Relaxed point defects in Al2Te2S (C2221)

Each is one defect in a periodic cell, named by the atoms that it adds and removes. Nearby atoms may have rearranged, and its site needn't be the most stable one. Unless it was free, the lattice is the bulk crystal's, which may come from another functional.

Zn in place of one Al atom (Al19S10Te20Zn, charge +1), loosely relaxed in r2SCAN+rVV10:
50
Lattice="-3.0088 -8.1821 5.7991 3.0088 -8.1821 -5.7991 12.0351 0 5.7991" pbc="T T T"
Al 2.931 -9.206 -4.323
S 4.345 -8.047 -3.037
Al 3.056 -12.263 -1.507
Al 8.877 -7.22 -1.447
Al 3.449 -7.487 -1.168
Te 4.648 -10.715 -0.061
Te 1.61 -2.433 -0.059
Te 1.833 -14.012 -0.029
S 1.783 -8.216 -0.01
S 13.704 -8.134 0.018
Te 10.519 -5.786 0.045
S 7.632 -8.264 0.057
Te 4.725 -5.595 0.074
Al 6.055 -12.366 1.448
Al 2.986 -4.13 1.425
Al 8.995 -4.123 1.443
Zn 0.63 -12.429 1.532
Al 3.067 -9.237 1.534
Al 9.018 -9.237 1.491
Te 13.24 -5.084 2.31
Te 4.341 -13.86 2.788
Te 1.416 -5.721 2.766
Te 7.403 -5.684 2.825
S 4.429 -8.13 2.869
Te 7.366 -10.703 3.012
Te 13.37 -10.688 3.045
S 10.384 -8.285 2.965
Te 4.373 -2.496 2.95
Te 10.162 -2.343 3.023
Te 1.4 -10.562 3.07
Al 8.895 -12.39 4.289
Al 3.085 -12.131 4.311
Al 3.081 -7.148 4.329
Al 9.082 -7.13 4.331
Al 6.022 -4.031 4.347
Al 11.939 -3.807 4.276
Te 4.689 -10.622 5.722
S 7.718 -8.185 5.714
S 1.732 -8.165 5.757
Te 10.751 -5.627 5.791
Te 7.642 -2.493 5.752
Te 4.697 -5.706 5.882
Te 10.378 -11.154 6.17
Al 3.005 -9.198 7.232
Al 9.059 -4.145 7.233
Al 8.847 -9.139 7.327
Te 7.428 -5.714 8.604
S 4.257 -8.161 8.724
S 10.311 -8.194 8.652
Al 9.052 -7.155 10.166

Zn in place of one Al atom (Al39S20Te40Zn, charge -1), relaxed in r2SCAN+rVV10:
100
Lattice="3.0088 8.1821 -11.5982 3.0088 -8.1821 -11.5982 -12.0351 0 -11.5982" pbc="T T T"
S -4.716 -0.013 -31.863
Al -6.068 1.05 -30.458
S -7.338 -0.007 -28.976
S -1.314 0.005 -28.994
Al -6.013 4.033 -27.563
Al -6.023 -1.031 -27.533
Te -7.66 2.496 -26.173
S -4.699 0.003 -26.095
S 1.314 -0.001 -26.094
Te -7.663 -2.497 -26.01
Te -1.645 -2.491 -26.028
Al -6.042 -4.065 -24.618
Al -6.016 1.026 -24.643
Al 0.008 1.041 -24.642
Te -4.384 -2.491 -23.272
Te -7.38 5.697 -23.267
S -7.32 0.01 -23.183
S -1.316 0.005 -23.203
S 4.715 -0.007 -23.223
Te -7.366 -5.706 -23.107
Te -4.366 2.497 -23.123
Al -3.031 -4.153 -21.753
Zn -9.029 -4.172 -21.741
Al -6.037 -1.048 -21.712
Al -0.011 -1.025 -21.747
Al -6.022 4.027 -21.749
Al 0.021 4.03 -21.739
Al -9.026 7.182 -21.746
Te -4.665 -5.69 -20.369
Te -7.667 2.488 -20.369
Te -1.64 2.489 -20.378
Te 4.353 2.471 -20.385
S -4.685 0.025 -20.314
S 1.306 -0.011 -20.295
Te -7.669 -2.489 -20.227
Te -1.656 -2.494 -20.227
Te 4.371 -2.487 -20.229
Te -4.652 5.691 -20.227
Al -3.015 -7.141 -18.85
Al -6.049 -3.993 -18.872
Al -6.009 1.017 -18.853
Al -3.003 4.151 -18.852
Al -0.001 -4.02 -18.844
Al 0.003 1.028 -18.842
Al -9.027 4.16 -18.845
Te -10.391 -2.492 -17.484
Te -4.373 -2.488 -17.471
Te 1.647 -2.483 -17.469
Te -7.376 5.697 -17.469
Te -1.364 5.692 -17.468
S -7.325 0.029 -17.378
S -1.323 0 -17.402
Te -7.389 -5.683 -17.341
Te -1.364 -5.687 -17.322
Te -10.394 2.497 -17.324
Te -4.364 2.492 -17.326
Te 1.64 2.497 -17.321
Al -6.019 4.023 -15.951
Al 3 -4.152 -15.931
Al -3.009 -4.14 -15.948
Al -6.011 -1.022 -15.947
Al -0.009 -1.022 -15.947
Al 0.001 4.024 -15.945
Al -3.008 7.159 -15.948
Te -4.653 -5.689 -14.575
Te 1.37 -5.687 -14.552
Te -7.657 2.494 -14.577
Te -1.653 2.493 -14.57
S -10.716 -0.012 -14.513
S -4.694 -0.006 -14.491
S 1.308 0.023 -14.515
Te -7.667 -2.484 -14.427
Te -1.647 -2.49 -14.423
Te 1.359 5.694 -14.427
Al -6.016 -4.02 -13.053
Al -6.019 1.026 -13.053
Al 3.011 4.159 -13.051
Al 3.06 -7.132 -13.033
Al 0.032 -3.992 -13.022
Al -0.006 1.017 -13.043
Al -3.013 4.153 -13.043
Te -4.362 -2.494 -11.67
Te 1.652 -2.489 -11.666
Te -1.365 5.695 -11.669
S -7.323 -0.006 -11.597
S -1.332 0.03 -11.58
Te -1.354 -5.686 -11.526
Te -4.378 2.491 -11.52
Te 1.649 2.489 -11.528
Al 0.016 -1.049 -10.184
Al -6.007 -1.025 -10.148
Al 0.002 4.027 -10.148
Te -1.653 2.495 -8.774
S -4.701 -0.001 -8.689
S 1.301 0.003 -8.711
Te -1.635 -2.492 -8.621
Al 0.026 -4.063 -7.278
Al -0.001 1.024 -7.253
S -1.319 0.009 -5.798
Al 0.004 -1.03 -4.36

Zn in place of one Al atom (Al39S20Te40Zn, atomic moments summing to 0.6 μB), relaxed in r2SCAN+rVV10:
100
Lattice="3.0088 8.1821 -11.5982 3.0088 -8.1821 -11.5982 -12.0351 0 -11.5982" pbc="T T T"
S -4.716 -0.015 -31.868
Al -6.068 1.044 -30.462
S -7.351 0.002 -28.977
S -1.32 0 -28.994
Al -6.017 4.029 -27.556
Al -6.029 -1.023 -27.535
Te -7.669 2.496 -26.17
Te -1.657 2.483 -26.177
S -4.708 -0.009 -26.078
S 1.312 -0.005 -26.091
Te -7.674 -2.5 -25.996
Te -1.648 -2.491 -26.016
Al -6.04 -4.065 -24.615
Al -6.026 1.032 -24.637
Al -0.004 1.03 -24.644
Te -4.386 -2.489 -23.264
Te -7.382 5.696 -23.262
S -7.334 0.005 -23.18
S -1.325 0.003 -23.195
S 4.705 -0.009 -23.207
Te -7.354 -5.717 -23.089
Te -4.368 2.489 -23.116
Zn -9.017 -4.183 -21.736
Al -3.019 -4.156 -21.743
Al -6.024 -1.011 -21.709
Al -0.009 -1.027 -21.747
Al -6.023 4.026 -21.744
Al 0.002 4.026 -21.745
Al -9.033 7.167 -21.739
Te -4.664 -5.699 -20.369
Te -7.671 2.488 -20.367
Te -1.649 2.484 -20.377
Te 4.338 2.47 -20.397
S -4.674 0.037 -20.301
S 1.308 -0.012 -20.294
Te -7.657 -2.49 -20.227
Te -1.652 -2.494 -20.218
Te 4.364 -2.493 -20.219
Te -4.656 5.688 -20.22
Al -6.035 -4.007 -18.856
Al -3.012 -7.153 -18.845
Al -0.002 -4.031 -18.84
Al -6.008 1.034 -18.85
Al 0 1.025 -18.843
Al -3.009 4.148 -18.848
Al -9.028 4.159 -18.841
Te -10.385 -2.49 -17.488
Te -4.37 -2.489 -17.469
Te 1.646 -2.49 -17.463
Te -7.383 5.699 -17.461
Te -1.364 5.691 -17.474
S -7.327 0.002 -17.4
S -1.319 0.002 -17.391
Te -7.392 -5.695 -17.332
Te -1.362 -5.697 -17.314
Te -10.388 2.493 -17.314
Te -4.367 2.492 -17.314
Te 1.639 2.492 -17.312
Al -3.014 -4.152 -15.946
Al 3 -4.162 -15.928
Al -6.014 -1.027 -15.943
Al -0.009 -1.032 -15.942
Al -6.019 4.029 -15.945
Al -0.002 4.031 -15.943
Al -3.012 7.159 -15.946
Te 1.363 -5.703 -14.555
Te -7.659 2.488 -14.576
Te -1.655 2.49 -14.578
S -10.714 -0.005 -14.502
S -4.696 -0.004 -14.493
S 1.306 -0.015 -14.475
Te -7.67 -2.488 -14.423
Te -1.658 -2.491 -14.418
Te 1.359 5.698 -14.422
Al -6.019 -4.029 -13.051
Al 3.049 -7.141 -13.019
Al 0.01 -4.009 -13.037
Al -6.016 1.024 -13.046
Al -0.015 1.037 -13.037
Al -3.01 4.15 -13.041
Al 3.008 4.162 -13.043
Te -4.37 -2.492 -11.672
Te 1.633 -2.496 -11.657
Te -1.364 5.694 -11.67
S -7.327 -0.007 -11.594
S -1.352 0.042 -11.589
Te -1.361 -5.696 -11.521
Te -4.372 2.488 -11.513
Te 1.648 2.491 -11.521
Al -0.002 -1.007 -10.182
Al -6.013 -1.028 -10.142
Al -0.004 4.025 -10.144
Te -1.657 2.484 -8.775
S -4.698 0 -8.693
S 1.31 0.001 -8.709
Te -1.635 -2.491 -8.629
Al 0.023 -4.058 -7.27
Al 0.004 1.029 -7.251
S -1.316 -0.004 -5.806
Al 0.002 -1.024 -4.35
